Relaxed point defects in Hg2BeTe3 (Cmc21)

Each is one defect in a periodic cell, named by the atoms that it adds and removes. Nearby atoms may have rearranged, and its site needn't be the most stable one. Unless it was free, the lattice is the bulk crystal's, which may come from another functional.

One interstitial H atom (Be12HHg24Te36), relaxed in r2SCAN+rVV10 with the lattice free:
73
Lattice="-13.1755 0.0042 -0.0023 -0.0025 -0.0019 -14.3702 -19.7558 -11.4462 21.5503" pbc="T T T"
Hg -15.264 -1.49 -10.777
Hg -11.034 -1.306 -10.759
Be -6.574 -1.19 -10.802
Te -6.565 -1.007 -8.337
Te -11.176 -1.438 -7.951
Te -15.139 -1.437 -7.95
Be -13.161 -2.647 -7.226
Hg -8.658 -2.524 -7.198
Hg -4.478 -2.543 -7.196
Te -13.148 -2.826 -4.753
Te -8.547 -2.404 -4.376
Te -4.606 -2.412 -4.372
Hg -21.793 -5.101 -3.566
Hg -17.64 -5.123 -3.614
Be -13.154 -4.997 -3.634
Hg -15.264 -1.339 -3.633
Hg -11.053 -1.308 -3.611
Be -6.575 -1.188 -3.639
Te -13.151 -4.839 -1.157
Te -6.577 -1.007 -1.165
Te -21.715 -5.25 -0.76
Te -17.756 -5.273 -0.789
Te -15.157 -1.541 -0.781
Te -11.172 -1.438 -0.789
Be -19.734 -6.459 -0.038
Hg -11.062 -6.351 -0.011
Hg -15.246 -6.349 0.003
Be -13.126 -2.667 -0.049
Hg -4.536 -2.574 -0.018
Hg -8.666 -2.531 -0.008
Te -19.733 -6.637 2.428
Te -13.108 -2.834 2.426
Te -15.124 -6.22 2.819
Te -11.162 -6.206 2.815
Te -8.54 -2.404 2.814
Te -4.618 -2.426 2.806
Be -19.719 -8.809 3.527
Be -13.144 -5.007 3.547
Hg -28.427 -8.937 3.583
Hg -24.26 -8.918 3.552
Hg -21.823 -5.12 3.573
Hg -17.637 -5.141 3.592
Te -19.663 -8.609 6.006
Te -13.172 -4.812 6.021
Te -28.308 -9.052 6.406
Te -24.431 -8.991 6.405
Te -17.758 -5.254 6.413
Te -21.705 -5.236 6.397
Hg -21.915 -10.212 6.482
Be -26.351 -10.291 7.134
Hg -17.614 -10.186 7.175
Be -19.744 -6.45 7.151
Hg -15.247 -6.339 7.189
Hg -11.049 -6.263 7.172
H -21.729 -10.064 8.637
Te -26.359 -10.473 9.609
Te -19.742 -6.648 9.623
Te -17.771 -10.049 9.997
Te -15.124 -6.218 10.003
Te -11.15 -6.164 9.997
Te -21.757 -10.046 10.333
Hg -28.452 -8.932 10.76
Hg -24.424 -8.829 10.787
Be -19.692 -8.793 10.778
Te -19.702 -8.641 13.244
Te -28.29 -9.055 13.581
Te -24.343 -9.066 13.604
Be -26.324 -10.278 14.327
Hg -21.818 -10.163 14.363
Hg -17.595 -10.176 14.368
Te -26.336 -10.459 16.8
Te -21.72 -10.036 17.204
Te -17.75 -10.04 17.18
